Relaxed surfaces of MgCaZr2N4 (R-3m)

Miller indices refer to the conventional cell with roughly a = 3.2 Å, c = 32.3 Å. A slab's termination, or an adsorbate's site, needn't be the most stable one. Unless it was free, the lattice is the bulk crystal's, which may come from another functional.

A (01-18) slab (5 Ca, 5 Mg, 20 N and 10 Zr atoms), relaxed in r2SCAN:
40
Lattice="3.2624 0 0 0 13.1092 0 0 0 24.5664" pbc="T T F"
Ca 1.631 4.956 7.48
N 0 3.019 7.551
Zr 1.631 1.564 7.694
N 0 6.801 7.799
N 0 9.824 7.765
Mg 1.631 11.408 7.8
N 0 13.083 7.754
Zr 1.631 8.394 7.854
N 1.631 1.462 9.805
Ca 0 3.323 9.93
N 1.631 8.233 9.946
Zr 0 12.99 9.905
Zr 0 6.633 9.972
Mg 0 9.843 10.037
N 1.631 11.491 10.046
N 1.631 5.159 10.054
N 0 6.604 12.244
Zr 1.631 11.41 12.247
N 0 12.945 12.176
Ca 1.631 1.683 12.283
Zr 1.631 5.066 12.319
Mg 1.631 8.238 12.283
N 0 9.872 12.322
N 0 3.531 12.39
N 1.631 4.984 14.52
Mg 0 6.633 14.53
N 1.631 11.317 14.512
Ca 0 0.044 14.636
N 1.631 8.242 14.62
Zr 0 9.842 14.594
Zr 0 3.486 14.661
N 1.631 1.905 14.762
Zr 1.631 8.081 16.713
N 0 3.393 16.813
Mg 1.631 5.067 16.766
N 0 6.652 16.801
N 0 9.675 16.768
Zr 1.631 1.803 16.873
N 0 0.348 17.015
Ca 1.631 11.52 17.086

A (0 1 -1 11) slab (10 Ca, 10 Mg, 40 N and 20 Zr atoms), relaxed in r2SCAN:
80
Lattice="6.5248 0 0 1.6312 14.9132 0 0 0 25.1819" pbc="T T F"
Ca 6.524 12.153 7.316
N 1.556 13.601 7.96
N 4.969 13.601 7.96
Zr 1.631 0.087 8.227
Zr 4.893 0.222 8.342
N 3.239 1.589 8.449
N 6.548 1.589 8.449
Mg 1.631 3.046 8.708
Mg 4.893 3.111 8.711
N 3.264 4.712 8.921
N 6.522 4.712 8.923
Zr 1.632 6.238 9.096
Zr 4.894 6.256 9.093
N 6.523 7.731 9.142
N 3.263 7.722 9.153
Ca 1.649 9.549 9.404
Ca 4.875 9.554 9.406
N 6.525 11.416 9.665
N 3.262 11.402 9.928
Zr 1.655 12.902 9.987
Zr 4.87 12.903 9.988
N 3.262 14.469 10.258
N 6.525 14.518 10.357
Mg 3.247 1.152 10.683
Mg 6.54 1.151 10.683
N 4.893 2.802 10.943
N 1.631 2.775 10.976
Zr 3.27 4.266 11.044
Zr 6.517 4.267 11.043
N 1.631 5.851 11.159
N 4.894 5.851 11.165
Ca 3.261 7.667 11.565
Ca 6.526 7.671 11.563
N 1.621 9.453 11.892
N 4.903 9.453 11.892
Zr 3.262 10.995 12.05
Zr 6.525 10.979 12.077
N 1.609 12.503 12.245
N 4.915 12.503 12.245
Mg 3.262 14.128 12.626
Mg 6.525 14.124 12.556
N 3.241 0.835 12.937
N 6.547 0.835 12.937
Zr 4.894 2.343 13.132
Zr 1.631 2.359 13.105
N 3.253 3.885 13.29
N 6.534 3.885 13.29
Ca 1.63 5.667 13.619
Ca 4.895 5.671 13.617
N 3.262 7.487 14.017
N 6.525 7.487 14.023
Zr 1.639 9.071 14.139
Zr 4.886 9.072 14.138
N 3.263 10.536 14.239
N 6.525 10.564 14.206
Mg 1.615 12.187 14.499
Mg 4.909 12.186 14.499
N 3.262 13.733 14.825
N 6.525 13.782 14.924
Zr 3.286 0.435 15.194
Zr 6.501 0.436 15.195
N 4.894 1.937 15.254
N 1.631 1.922 15.517
Ca 3.281 3.784 15.776
Ca 6.507 3.789 15.778
N 1.633 5.607 16.04
N 4.893 5.616 16.029
Zr 3.262 7.083 16.089
Zr 6.524 7.1 16.086
N 1.634 8.627 16.259
N 4.892 8.626 16.261
Mg 3.263 10.228 16.471
Mg 6.525 10.292 16.474
N 1.608 11.749 16.733
N 4.917 11.749 16.733
Zr 3.263 13.116 16.839
Zr 6.525 13.251 16.955
N 1.707 14.65 17.222
N 4.819 14.65 17.222
Ca 1.632 1.185 17.866

A (01-15) slab (8 Ca, 8 Mg, 32 N and 16 Zr atoms), relaxed in r2SCAN:
64
Lattice="6.5248 0 0 1.6312 11.7158 0 0 0 25.3682" pbc="T T F"
Ca 4.894 2.519 7.226
N 3.352 0.915 7.73
N 6.436 0.915 7.73
Zr 6.525 11.259 8.199
Zr 3.262 11.442 8.166
N 1.653 9.791 8.63
N 4.873 9.791 8.629
Mg 6.523 8.231 9
Mg 3.264 8.274 8.97
N 1.629 6.696 9.202
N 4.894 6.724 9.267
N 4.895 3.734 9.475
Zr 3.263 5.343 9.583
Zr 6.526 5.326 9.581
Ca 3.238 1.962 9.898
Ca 6.548 1.959 9.901
N 1.628 3.81 9.888
N 1.633 0.053 10.257
N 6.523 11.709 10.314
Zr 4.906 10.25 10.698
Zr 1.619 10.25 10.699
N 3.258 8.779 11.207
N 6.53 8.781 11.163
Mg 1.617 7.189 11.45
Mg 4.907 7.177 11.455
N 3.28 5.567 11.672
N 6.508 5.57 11.675
Zr 1.632 4.01 12.006
Zr 4.893 4.014 12.109
N 3.284 2.576 12.378
N 6.503 2.573 12.374
Ca 1.631 0.749 12.684
Ca 4.893 0.747 12.684
N 1.653 10.638 12.995
N 4.872 10.636 12.99
Zr 3.263 9.197 13.259
Zr 6.524 9.201 13.362
N 1.648 7.641 13.693
N 4.876 7.644 13.696
Mg 3.249 6.034 13.913
Mg 6.539 6.022 13.918
N 1.626 4.431 14.205
N 4.898 4.433 14.161
Zr 3.25 2.962 14.67
Zr 6.537 2.961 14.669
N 4.892 1.443 15.111
N 1.632 1.503 15.054
N 6.528 9.401 15.48
Ca 4.918 11.25 15.47
Ca 1.608 11.253 15.467
Zr 1.63 7.885 15.787
Zr 4.893 7.868 15.785
N 3.261 9.477 15.893
N 3.262 6.488 16.101
N 6.527 6.515 16.167
Mg 4.892 4.938 16.399
Mg 1.633 4.98 16.368
N 3.283 3.421 16.739
N 6.503 3.42 16.738
Zr 4.893 1.77 17.202
Zr 1.631 1.952 17.169
N 0.089 0.581 17.638
N 3.173 0.581 17.638
Ca 3.262 10.692 18.142
